Relaxed structures: amorphous SiO2/HfO2 with an oxide layer of 75% V and 25% Ra

Each slab has the added oxide between SiO2 below and HfO2 above. Learned potentials melted, quenched and relaxed it. DFT then relaxed only its middle, for up to 12 steps.

A slab (Hf24O113Ra2Si24V6), relaxed in r2SCAN:
169
Lattice="10.5 0 0 0 10.5 0 0 0 30" pbc="T T F"
O 0.84 8.941 5.219
O 9.098 7.178 5.461
O 5.346 7.885 5.538
O 3.725 9.862 5.482
O 8.989 4.465 5.723
O 6.382 10.398 5.672
O 1.665 0.791 5.785
O 8.192 1.866 5.878
O 2.261 3.598 5.95
O 4.191 5.452 5.914
O 6.791 5.821 5.938
Si 2.143 9.735 5.923
Si 9.937 8.491 5.998
Si 5.168 9.394 6.105
O 8.937 9.77 6.087
Si 8.383 5.905 6.208
Si 5.375 6.476 6.336
Si 7.77 0.373 6.386
Si 1.586 2.216 6.548
Si 9.028 3.075 6.575
Si 2.922 4.879 6.742
O 0.037 2.566 6.754
O 1.899 6.135 6.981
O 2.336 8.826 7.284
O 10.449 7.977 7.452
O 5.347 9.317 7.734
O 8.534 5.994 7.833
Si 1.474 7.513 7.76
O 2.355 1.893 7.934
O 5.153 6.781 7.933
O 7.542 0.557 7.982
O 8.458 3.424 8.073
O 3.437 4.273 8.172
Si 5.214 8.133 8.849
Si 8.52 4.809 8.943
Si 2.932 2.97 8.988
O 10.137 0.463 9.313
Si 8.484 0.717 9.311
O 1.321 7.003 9.297
O 1.634 3.509 9.828
O 7.087 4.792 9.761
O 3.941 8.319 9.827
O 9.794 5.243 9.864
O 6.457 7.908 9.873
O 4.005 2.242 9.961
O 9.375 7.865 10.028
O 8.297 2.054 10.19
Si 10.485 6.684 10.165
O 7.915 10.03 10.224
Si 0.556 0.176 10.657
O 1.617 9.473 10.678
Si 8.802 8.991 11.034
O 6.136 1.301 11.282
O 1.192 1.485 11.323
Si 4.535 1.45 11.309
Si 6.405 4.761 11.259
Si 1.245 3.134 11.354
Si 3.873 8.894 11.357
O 3.909 10.486 11.351
Si 6.532 7.708 11.491
Si 7.499 2.078 11.612
O 4.822 4.527 11.603
O 0.43 6.85 11.739
O 10.04 9.816 11.724
O 10.287 3.556 11.923
O 6.729 6.189 11.888
O 7.234 3.614 12.022
O 5.233 8.379 12.134
O 7.851 8.383 12.161
O 2.312 3.899 12.272
V 1.111 8.401 12.256
O 2.838 8.163 12.386
O 4.177 2.238 12.658
O 8.481 1.542 12.787
Si 3.857 3.833 12.793
V 9.621 2.81 13.398
O 0.651 8.601 13.757
O 0.292 2.094 14.159
O 5.846 0.057 14.336
O 3.94 4.369 14.289
O 8.973 4.099 14.39
O 6.751 5.683 14.528
O 6.462 2.885 14.614
V 7.342 4.312 15.154
Ra 5.247 7.955 15.23
V 5.714 1.38 15.281
O 3.131 9.623 15.302
O 4.084 1.779 15.672
Ra 9.501 6.973 15.959
Hf 3.636 3.659 16.245
O 1.979 4.666 16.644
V 2.191 9.813 16.62
O 6.585 1.137 16.691
O 7.859 4.726 16.706
O 1.428 0.842 16.785
O 7.276 8 16.756
O 1.156 8.422 16.753
O 5.282 4.153 17.117
O 3.034 9.587 18.186
O 2.897 2.873 18.303
O 0.241 6.353 18.348
O 0.211 3.088 18.545
Hf 6.753 4.79 18.518
O 5.661 6.521 18.478
O 5.623 9.797 18.478
O 8.226 9.968 18.492
O 7.664 2.875 18.623
Hf 1.497 4.742 18.557
O 2.828 6.469 18.568
Hf 6.848 0.953 18.692
O 8.283 6.386 18.71
Hf 6.865 8.195 18.672
Hf 1.294 1.345 18.797
Hf 1.417 8.006 18.829
O 0.583 9.891 18.93
O 5.179 1.319 19.848
O 5.205 4.49 19.913
Hf 4.154 9.841 19.939
Hf 3.97 2.922 20.029
Hf 9.177 2.984 19.987
Hf 4.219 6.407 19.978
V 9.395 6.331 20.053
Hf 9.409 9.893 20.078
O 10.348 1.301 20.232
O 10.369 7.857 20.243
O 10.326 4.887 20.264
O 5.199 8.163 20.288
O 2.648 1.144 20.356
O 2.625 4.593 20.391
O 7.884 4.719 20.434
O 2.667 8.272 20.445
O 7.918 1.123 20.476
O 7.954 8.242 20.462
O 3.808 2.924 22.097
O 9.057 2.935 22.088
O 3.81 6.43 22.095
O 9.06 6.421 22.088
O 3.806 9.926 22.096
O 9.054 9.923 22.088
O 1.282 2.928 22.283
O 6.53 2.928 22.283
O 1.285 6.429 22.288
O 6.533 6.427 22.281
O 1.28 9.928 22.282
O 6.529 9.928 22.284
Hf 2.399 1.178 22.579
Hf 7.646 1.178 22.571
Hf 2.402 4.678 22.579
Hf 7.653 4.678 22.574
Hf 2.401 8.179 22.581
Hf 7.649 8.178 22.571
Hf 5.068 2.926 23.679
Hf 10.315 2.927 23.672
Hf 5.07 6.426 23.677
Hf 10.314 6.425 23.674
Hf 5.064 9.926 23.68
Hf 10.313 9.926 23.672
O 9.023 1.179 24.037
O 3.779 4.679 24.049
O 9.026 4.679 24.049
O 9.024 8.175 24.04
O 0.963 1.177 24.101
O 3.773 1.176 24.05
O 6.216 1.177 24.103
O 0.967 4.675 24.103
O 6.22 4.677 24.101
O 0.965 8.179 24.104
O 3.776 8.179 24.052
O 6.218 8.176 24.1

A slab (Hf24O113Ra2Si24V6), relaxed in r2SCAN:
169
Lattice="10.5 0 0 0 10.5 0 0 0 30" pbc="T T F"
O 9.739 0.756 5.169
O 1.187 9.284 5.298
O 9.006 8.667 5.497
O 8.738 3.546 5.595
O 8.251 6.157 5.58
Si 10.173 9.781 5.755
O 3.973 8.956 5.898
O 6.047 0.08 6.014
O 2.245 6.961 5.955
Si 9.345 2.083 6.079
O 5.645 2.652 6.105
O 3.972 4.904 6.104
O 6.487 8.022 6.167
Si 2.411 8.58 6.17
Si 8.047 7.609 6.294
Si 8.325 4.835 6.517
O 3.032 2.526 6.623
Si 5.438 9.182 6.573
O 0.265 2.458 6.745
Si 4.377 3.445 6.737
Si 6.451 1.424 6.817
O 8.058 1.578 6.94
Si 2.793 5.747 6.884
Si 1.647 2.975 7.378
O 1.712 4.614 7.356
O 6.914 4.845 7.364
O 10.213 9.863 7.376
O 9.506 5.06 7.63
O 2.159 9.079 7.706
O 8.411 7.379 7.902
O 3.34 6.514 8.196
O 5.422 9.258 8.216
O 4.755 3.789 8.297
O 0.404 7.352 8.299
Si 0.667 8.96 8.32
O 5.941 1.275 8.35
Si 9.608 6.411 8.528
Si 6.05 4.673 8.745
O 1.731 2.239 8.807
Si 5.402 0.022 9.228
O 5.47 6.053 9.463
Si 3.878 6.437 9.686
O 3.911 0.309 9.811
O 6.876 3.909 9.904
O 0.946 9.405 9.852
O 9.686 6.058 10.097
Si 1.112 2.206 10.288
O 3.329 7.846 10.297
O 6.346 10.323 10.534
O 3.206 5.23 10.572
O 10.193 2.572 10.655
Si 1.979 8.578 10.862
Si 3.361 0.536 11.332
O 2.29 1.758 11.284
Si 6.622 3.604 11.481
Si 10.32 6.402 11.563
O 1.02 7.492 11.55
O 6.925 2.064 11.831
O 5.064 3.874 11.879
O 2.552 9.724 11.852
Si 6.224 0.622 11.953
Si 3.816 4.883 12.047
O 4.632 0.824 12.277
O 0.439 5.123 12.305
O 7.569 4.579 12.371
O 9.081 6.918 12.436
O 4.36 6.34 12.553
O 2.731 4.274 13.072
O 6.893 10.264 13.137
O 6.891 7.577 13.247
V 7.87 5.994 13.379
Si 1.2 4.507 13.585
O 0.41 3.159 13.981
V 5.032 6.81 14.121
Si 6.767 8.972 14.081
O 6.159 5.562 14.468
O 5.221 8.661 14.574
O 8.684 5.572 14.678
O 2.796 1.734 14.815
O 8.27 2.014 14.781
O 1.224 5.464 14.941
V 9.783 2.469 15.205
O 3.836 6.541 15.152
O 7.771 9.011 15.339
O 0.296 1.18 15.953
V 1.949 1.869 16.157
O 9.542 3.552 16.417
Ra 6.849 3.717 16.385
O 1.832 3.56 16.722
V 1.197 5.247 16.707
Ra 3.552 8.786 16.693
O 10.251 6.012 17.192
O 2.726 0.836 17.284
Hf 7.316 8.901 17.253
O 2.433 6.165 17.431
O 5.985 7.456 17.381
O 6.138 10.442 17.388
O 5.103 4.621 18.691
O 8.118 7.537 18.76
O 7.877 2.108 18.88
O 7.937 4.999 18.913
O 8.201 10.038 18.871
O 4.481 2.03 18.993
O 0.873 2.18 19.012
O 0.843 10.204 19.025
O 1.037 4.996 19.078
Hf 6.201 6.26 19.063
O 1.023 7.442 19.083
O 4.215 9.96 19.121
Hf 6.13 0.898 19.207
Hf 9.689 6.232 19.214
O 4.059 7.051 19.183
Hf 2.658 1.025 19.339
Hf 9.686 1.051 19.34
V 2.436 6.399 19.491
Hf 4.59 3.632 20.373
Hf 0.913 3.582 20.502
Hf 7.879 3.629 20.471
O 6.187 7.754 20.492
Hf 7.976 8.834 20.517
Hf 0.863 8.931 20.546
Hf 4.347 8.704 20.586
O 6.215 2.489 20.745
O 2.724 2.627 20.683
O 9.667 7.721 20.734
O 9.617 2.501 20.759
O 2.779 5.184 20.802
O 9.67 5.022 20.9
O 2.537 7.705 20.889
O 6.263 10.249 20.883
O 6.203 5.072 20.962
O 2.59 10.278 21.009
O 9.633 10.308 20.981
O 0.908 3.918 22.617
O 4.433 3.919 22.62
O 7.921 3.916 22.623
O 0.923 9.168 22.616
O 4.443 9.17 22.613
O 7.933 9.167 22.618
O 0.924 1.196 22.809
O 4.429 1.197 22.807
O 7.927 1.197 22.815
O 0.926 6.444 22.816
O 4.431 6.445 22.816
O 7.927 6.447 22.822
Hf 2.678 0.087 23.093
Hf 6.179 0.083 23.097
Hf 9.675 0.082 23.099
Hf 2.676 5.338 23.1
Hf 6.179 5.332 23.109
Hf 9.673 5.331 23.106
Hf 0.92 2.669 24.201
Hf 4.425 2.668 24.201
Hf 7.923 2.669 24.208
Hf 0.929 7.921 24.202
Hf 4.434 7.923 24.201
Hf 7.932 7.923 24.208
O 2.674 1.528 24.619
O 6.171 1.523 24.624
O 9.676 1.523 24.626
O 2.668 3.968 24.567
O 6.173 3.966 24.586
O 9.667 3.966 24.584
O 2.68 6.781 24.624
O 6.178 6.777 24.633
O 9.682 6.776 24.63
O 2.684 9.221 24.565
O 6.184 9.219 24.576
O 9.68 9.218 24.578

A slab (Hf24O113Ra2Si24V6), relaxed in r2SCAN:
169
Lattice="10.5 0 0 0 10.5 0 0 0 30" pbc="T T F"
O 8.508 2.124 5.342
O 0.157 7.94 5.31
O 2.84 7.321 5.392
O 8 7.351 5.353
O 0.565 1.267 5.497
O 2.162 9.77 5.506
O 5.884 2.443 5.582
O 5.411 6.386 5.557
O 3.276 1.653 5.713
O 7.429 4.682 5.71
O 9.048 9.944 5.708
Si 1.643 8.293 5.889
Si 9.534 1 5.975
Si 7.337 3.072 6.016
Si 6.974 6.236 6.028
Si 9.2 8.319 5.959
Si 1.981 0.748 6.122
Si 3.934 6.487 6.251
Si 4.66 1.943 6.531
O 3.195 5.057 6.476
O 4.979 0.571 7.347
O 1.437 8.235 7.486
O 9.583 1.3 7.578
O 7.467 2.858 7.624
O 4.41 3.12 7.621
O 7.012 6.582 7.63
O 9.196 7.953 7.562
O 4.149 7.168 7.693
O 1.915 0.639 7.767
Si 3.121 4.091 7.764
O 1.792 3.168 7.896
O 7.395 0.229 8.194
Si 8.22 1.629 8.382
Si 5.835 0.018 8.6
Si 8.152 7.243 8.59
Si 1.863 1.843 8.859
O 5.421 8.992 8.915
Si 1.497 8.128 9.089
Si 4.45 7.724 9.168
O 3.147 4.725 9.262
O 8.834 5.992 9.316
O 0.87 6.691 9.513
O 3.006 8.22 9.696
O 7.854 8.338 9.742
O 3.182 2.102 9.802
O 10.488 4.166 9.825
O 0.703 9.339 9.82
O 0.64 1.716 9.9
O 8.312 2.195 9.888
O 5.672 0.842 9.991
Si 10.226 5.722 10.073
O 5.093 6.667 10.258
Si 3.195 3.597 10.484
Si 0.413 3.003 10.871
O 4.582 4.031 11.188
Si 7.999 8.692 11.323
Si 8.164 2.811 11.395
O 1.858 3.521 11.435
Si 0.527 9.496 11.433
Si 4.641 5.656 11.479
Si 6.035 0.643 11.56
O 7.816 4.405 11.641
O 9.982 5.89 11.676
O 9.405 9.467 11.678
O 3.08 5.964 11.83
O 6.81 9.713 11.763
O 9.727 2.693 11.938
O 1.461 0.163 12.108
O 7.021 1.861 12.066
O 7.837 7.258 12.084
O 1.118 8.142 12.084
Si 8.486 5.77 12.324
O 4.609 0.613 12.352
O 5.612 5.748 12.784
V 2.305 7.16 12.893
V 2.958 0.628 13.079
O 3.722 8.082 13.336
O 2.682 2.093 13.674
O 8.532 5.619 13.936
O 1.557 6.58 14.156
V 5.255 5.662 14.543
O 3.084 10.178 14.468
O 3.707 5.284 14.689
V 4.189 8.664 15.021
O 5.496 7.318 15.104
O 8.777 3.137 15.359
V 9.037 4.803 15.458
O 8.62 0.452 15.553
O 6.039 4.577 15.615
O 0.107 5.004 15.75
O 5.181 9.732 15.948
Ra 2.223 3.457 16.164
O 3.198 8.193 16.231
Ra 7.826 8.453 16.455
V 8.803 1.669 16.596
O 8.193 5.491 16.848
O 0.015 1.98 17.01
O 7.187 2.442 17.233
O 3.154 0.917 17.51
Hf 6.605 4.466 17.606
Hf 3.965 9.634 17.686
O 8.717 0.684 18.206
O 5.066 5.555 18.223
O 2.238 5.471 18.729
O 8.813 8.235 18.669
O 5.187 8.323 18.707
O 2.516 8.501 18.665
O 5.407 0.386 18.906
O 5.406 3.018 18.892
O 1.897 2.747 19.004
Hf 0.044 1.753 19.08
O 8.917 2.979 19.08
Hf 3.694 6.723 19.147
Hf 7.137 1.612 19.212
Hf 3.731 1.732 19.264
O 7.207 5 19.664
O 0.27 10.452 19.905
O 3.312 0.149 20.325
Hf 9.006 9.068 20.299
Hf 1.86 4.362 20.37
O 0.11 5.314 20.416
O 7.405 10.495 20.406
Hf 5.44 4.271 20.532
Hf 8.98 4.307 20.539
Hf 1.875 9.209 20.457
Hf 5.672 9.278 20.453
O 3.805 5.446 20.722
O 0.16 2.795 20.911
O 3.764 2.917 20.935
O 3.728 8.065 20.918
O 7.068 2.781 20.956
O 7.148 8.038 20.95
O 0.232 8.103 20.973
O 1.946 3.991 22.584
O 5.443 3.998 22.582
O 8.944 3.992 22.58
O 1.947 9.239 22.584
O 5.444 9.247 22.58
O 8.941 9.243 22.581
O 1.944 1.462 22.776
O 5.443 1.47 22.774
O 8.945 1.465 22.776
O 1.944 6.712 22.778
O 5.444 6.72 22.781
O 8.944 6.715 22.771
Hf 0.195 2.579 23.066
Hf 3.693 2.583 23.066
Hf 7.194 2.583 23.063
Hf 0.194 7.828 23.063
Hf 3.692 7.831 23.068
Hf 7.195 7.833 23.064
Hf 1.943 5.242 24.169
Hf 5.443 5.246 24.169
Hf 8.943 5.245 24.163
Hf 1.943 10.493 24.168
Hf 5.443 10.497 24.164
Hf 8.942 10.494 24.166
O 0.194 3.949 24.537
O 3.695 3.95 24.54
O 7.194 3.951 24.537
O 0.192 9.199 24.534
O 3.695 9.2 24.541
O 7.194 9.201 24.539
O 0.194 1.14 24.595
O 3.693 1.142 24.592
O 7.192 1.144 24.589
O 0.191 6.391 24.592
O 3.691 6.392 24.596
O 7.197 6.393 24.591

A slab (Hf24O113Ra2Si24V6), relaxed in r2SCAN:
169
Lattice="10.5 0 0 0 10.5 0 0 0 30" pbc="T T F"
O 2.934 7.616 5.047
O 2.021 5.082 5.201
O 2.283 10.496 5.415
O 10.009 3.853 5.566
O 4.697 5.555 5.605
Si 3.159 6.142 5.731
O 1.854 2.555 5.821
O 7.084 4.106 5.822
Si 2.674 8.983 5.929
Si 1.091 3.98 5.999
O 6.705 0.15 6.18
Si 2.622 1.268 6.399
O 4.266 1.364 6.387
Si 8.585 3.684 6.412
O 9.384 10.019 6.376
Si 6.032 5.204 6.495
O 4.204 9.258 6.506
O 6.965 6.523 6.749
Si 5.177 0.056 6.786
O 8.49 2.088 6.756
O 1.292 8.655 6.761
Si 8.154 0.487 6.907
O 9.471 7.399 6.979
Si 10.236 8.835 7.172
O 2.877 6.383 7.318
O 1.141 4.42 7.565
O 8.774 4.814 7.593
Si 8.352 6.4 7.611
O 2.164 1.002 7.959
O 5.543 4.683 7.969
O 5.476 10.496 8.349
Si 2.068 5.465 8.382
O 8.065 0.122 8.485
O 10.206 9.215 8.752
O 8.026 6.896 9.086
O 3.223 4.604 9.173
Si 4.798 4.911 9.39
Si 2.369 0.698 9.536
O 1.189 6.186 9.544
Si 9.109 10.109 9.597
Si 5.215 10.476 9.906
O 3.879 0.877 10.039
O 4.923 6.405 9.99
O 1.993 9.69 10.025
O 9.578 0.927 10.424
O 1.494 1.749 10.382
O 5.522 3.859 10.419
O 5.301 8.972 10.437
Si 8.299 7.434 10.576
O 8.465 9.046 10.615
O 6.248 0.972 10.67
Si 0.671 6.404 11.088
O 9.582 6.664 11.136
Si 5.44 7.474 11.103
Si 0.329 1.288 11.409
O 6.99 7.113 11.433
V 5.75 2.47 11.474
Si 1.8 9.295 11.615
O 1.374 7.734 11.683
O 0.869 5.079 12.026
O 0.65 10.364 12.155
O 4.479 2.308 12.4
O 0.273 2.484 12.494
O 4.694 7.49 12.495
O 3.081 9.623 12.479
O 7.149 2.362 12.595
Si 0.288 4.002 13.103
O 8.549 0.152 13.19
O 9.204 4.215 13.441
Si 7.168 0.955 13.531
O 5.907 10.484 13.512
Hf 4.517 9.053 13.734
V 7.962 3.497 14.496
O 1.154 4.115 14.504
O 6.626 4.478 14.546
V 9.588 10.298 14.614
O 0.455 9.239 14.836
O 7.336 1.805 14.924
O 2.445 6.407 15.056
O 9.969 1.211 15.229
O 4.941 7.863 15.215
O 3.156 9.913 15.157
Si 1.531 5.248 15.675
O 8.336 9.605 15.667
Ra 3.642 2.226 15.906
O 8.528 3.84 16.018
O 7.717 6.945 16.051
V 1.776 9.53 16.078
O 0.1 5.874 16.23
Hf 6.9 5.197 16.541
O 4.98 5.306 16.532
Hf 3.86 6.895 16.457
Si 8.106 8.351 16.679
O 5.477 0.338 16.907
O 1.444 0.378 16.889
O 2.281 4.717 17.011
O 2.095 8.187 17.186
O 9.609 8.206 17.404
Ra 8.005 1.429 17.796
V 10.241 6.625 17.754
O 7.118 8.783 17.846
O 4.551 8.131 17.949
O 6.79 4.093 18.158
V 5.145 9.822 18.178
O 3.304 2.515 18.321
O 8.958 5.805 18.406
O 3.494 10.27 18.625
O 0.899 6.647 19.032
Hf 2.662 4.28 19.223
O 1.11 2.891 19.404
Hf 2.667 8.339 19.388
O 3.558 6.234 19.546
O 6.108 10.308 19.504
O 8.865 3.11 19.604
O 8.851 10.198 19.621
Hf 2.485 1.229 19.703
Hf 7.668 4.68 19.844
O 1.306 9.872 19.765
O 6.727 6.626 19.872
Hf 7.631 8.631 19.877
O 3.865 3.423 20.523
O 4.258 8.677 20.545
O 9.437 8.026 20.767
Hf 10.317 3.042 20.973
Hf 5.006 6.842 21.047
O 1.414 4.758 21.085
Hf 0.196 6.485 21.087
Hf 10.161 10.173 21.117
O 1.077 1.338 21.325
O 9.232 4.967 21.346
O 1.89 7.75 21.317
O 3.578 0.85 21.351
O 6.648 4.11 21.447
O 6.634 8.745 21.555
O 9.12 1.366 21.695
Hf 4.897 3.304 22.181
Hf 4.962 10.014 22.166
O 4.062 5.365 22.282
O 5.9 1.527 22.42
O 6.446 6.466 22.642
O 4.43 7.986 22.869
O 0.903 9.794 22.868
O 0.538 3.15 22.993
O 0.757 6.41 23.008
O 8.914 9.769 22.991
Hf 2.114 1.158 23.13
Hf 7.753 4.838 23.247
O 8.8 6.628 23.245
Hf 7.72 1.015 23.282
O 3.163 2.976 23.282
Hf 2.057 4.771 23.307
Hf 2.345 8.195 23.316
O 8.409 2.934 23.487
O 3.341 10.118 23.554
Hf 7.416 8.137 23.653
O 6.413 9.931 23.651
O 5.844 4.35 24.027
Hf 4.971 6.214 24.106
O 2.975 6.361 24.368
Hf 10.221 9.867 24.581
Hf 10.045 2.983 24.687
Hf 10.16 6.521 24.706
O 0.933 1.199 24.793
O 1.014 8.246 24.946
O 8.929 1.018 24.974
O 0.926 4.625 25.016
O 8.95 4.808 25.027
O 6.246 7.341 25.058
O 8.987 8.278 25.131

A slab (Hf24O113Ra2Si24V6), relaxed in r2SCAN:
169
Lattice="10.5 0 0 0 10.5 0 0 0 30" pbc="T T F"
O 0.076 7.246 5.135
O 2.615 6.814 5.311
O 3.907 4.44 5.716
O 7.717 6.801 5.664
O 5.443 2.107 5.802
O 1.752 9.341 5.777
O 6.523 4.466 5.853
Si 1.427 7.761 5.887
O 3.986 0.092 5.961
O 5.176 6.732 5.953
Si 3.738 6.014 6.144
Si 9.23 7.217 6.064
O 6.92 10.473 6.147
O 9.103 8.836 6.25
Si 5.208 3.607 6.279
Si 6.545 5.991 6.42
Si 5.449 0.635 6.481
Si 2.524 10.424 6.709
O 1.488 1.186 6.934
Si 8.323 10.082 6.918
O 9.348 0.839 7.12
O 10.342 3.313 7.149
O 9.539 5.99 7.108
O 1.266 7.563 7.503
Si 0.108 1.765 7.629
O 3.376 6.123 7.728
O 5.057 3.62 7.895
Si 10.142 4.735 7.929
O 5.37 0.556 8.1
O 6.45 5.825 8.071
O 2.964 9.984 8.227
O 7.96 9.428 8.344
O 1.083 5.178 8.54
Si 2.001 6.512 8.499
Si 5.653 4.68 8.958
Si 4.172 0.146 9.106
O 0.265 1.82 9.236
O 9.245 4.463 9.248
O 6.798 3.768 9.675
O 3.672 1.525 9.76
Si 8.394 9.798 9.853
O 1.981 7.07 10.021
O 10.017 10.036 10.099
O 4.634 5.049 10.179
Si 8.067 4.507 10.325
O 4.729 9.662 10.274
O 7.673 0.56 10.593
Si 0.208 0.956 10.607
O 7.82 8.524 10.605
O 7.514 5.992 10.69
O 9.873 6.946 10.82
Si 0.917 6.892 11.249
O 1.678 1.002 11.301
Si 3.171 1.656 11.286
Si 8.351 7.205 11.305
O 3.35 3.208 11.666
Si 4.423 4.44 11.688
O 9.745 1.531 11.77
O 8.399 3.9 11.778
Si 4.677 9.757 11.904
O 1.117 5.458 12.015
Si 8.271 0.93 12.086
O 4.136 0.759 12.251
O 1.08 8.096 12.326
O 5.796 4.026 12.409
O 3.551 8.709 12.395
O 3.704 5.56 12.635
O 6.025 9.347 12.669
O 7.259 1.893 12.864
Si 7.258 3.515 12.888
O 8.034 7.489 12.88
O 8.477 10.095 12.988
Si 7.423 8.929 13.388
V 2.145 5.35 13.452
V 2.28 8.491 13.577
O 2.201 3.961 14.232
O 7.644 4.081 14.335
O 1.573 9.726 14.321
O 2.061 6.867 14.427
O 10.249 5.14 14.536
O 3.942 8.836 14.931
O 7.292 8.804 14.996
O 9.91 2.517 15.059
V 9.233 4.008 15.224
O 7.451 0.791 15.967
Ra 1.401 1.483 16.295
O 3.982 6.784 16.417
Ra 0.049 6.964 16.434
V 4.032 8.585 16.538
V 7.417 9.813 16.486
O 9.192 4.459 16.911
O 2.484 4.31 16.996
O 5.359 4.326 16.997
O 2.537 9.281 17.028
O 9.025 9.376 17.016
V 3.943 5.184 17.086
O 5.596 9.353 17.056
O 0.507 2.88 18.711
O 7.412 0.118 18.774
O 0.537 0.171 18.809
O 7.47 2.875 18.77
O 0.481 5.444 18.846
O 3.903 5.53 18.792
O 4.008 8.148 18.817
O 0.47 8.164 18.823
O 7.457 5.377 18.92
O 7.434 8.156 18.883
O 3.944 0.173 18.978
O 3.938 3.022 18.966
Hf 9.187 4.109 19.023
Hf 5.836 4.015 19.148
Hf 9.208 9.327 19.145
Hf 2.122 4.056 19.21
Hf 2.228 9.366 19.207
Hf 5.709 9.346 19.257
Hf 7.491 1.488 20.327
Hf 0.447 1.494 20.356
Hf 3.959 1.552 20.416
Hf 7.471 6.743 20.379
Hf 0.454 6.753 20.389
Hf 3.978 6.805 20.441
O 9.23 2.629 20.516
O 5.774 2.605 20.622
O 2.23 7.887 20.629
O 9.223 7.871 20.607
O 2.144 2.624 20.659
O 5.698 7.884 20.705
O 9.207 0.1 20.778
O 2.247 5.347 20.812
O 5.636 5.33 20.777
O 9.243 5.337 20.785
O 2.178 0.103 20.855
O 5.755 0.114 20.852
O 0.466 1.243 22.515
O 3.957 1.243 22.515
O 7.463 1.238 22.513
O 0.469 6.49 22.496
O 3.952 6.491 22.497
O 7.462 6.485 22.494
O 0.464 3.961 22.708
O 3.964 3.962 22.708
O 7.464 3.956 22.699
O 0.467 9.215 22.698
O 3.962 9.215 22.698
O 7.464 9.211 22.691
Hf 2.214 5.078 22.986
Hf 5.715 5.073 22.982
Hf 9.214 5.072 22.982
Hf 2.214 10.334 22.995
Hf 5.714 10.329 22.99
Hf 9.216 10.328 22.991
Hf 0.464 2.491 24.102
Hf 3.964 2.492 24.102
Hf 7.464 2.489 24.098
Hf 0.466 7.738 24.082
Hf 3.962 7.74 24.083
Hf 7.465 7.737 24.078
O 5.712 6.444 24.448
O 9.215 6.441 24.45
O 2.213 1.196 24.478
O 5.714 1.193 24.468
O 9.214 1.191 24.47
O 2.214 3.641 24.521
O 5.717 3.638 24.52
O 9.21 3.636 24.52
O 2.213 6.446 24.461
O 2.214 8.888 24.514
O 5.716 8.884 24.509
O 9.213 8.882 24.508
